Relaxed surfaces of LaRuGe (P4/nmm)

Miller indices refer to the conventional cell with roughly a = 4.3 Å, c = 7.0 Å. A slab's termination, or an adsorbate's site, needn't be the most stable one. Unless it was free, the lattice is the bulk crystal's, which may come from another functional.

A (001) slab (4 Ge, 4 La and 4 Ru atoms), relaxed in r2SCAN:
12
Lattice="4.3381 0 0 0 4.3381 0 0 0 27.0661" pbc="T T F"
La 3.254 3.254 7.891
Ge 1.085 1.085 8.738
Ru 3.254 1.085 10.016
Ru 1.085 3.254 10.016
Ge 3.254 3.254 11.299
La 1.085 1.085 12.214
La 3.254 3.254 14.852
Ge 1.085 1.085 15.767
Ru 3.254 1.085 17.051
Ru 1.085 3.254 17.051
Ge 3.254 3.254 18.328
La 1.085 1.085 19.175
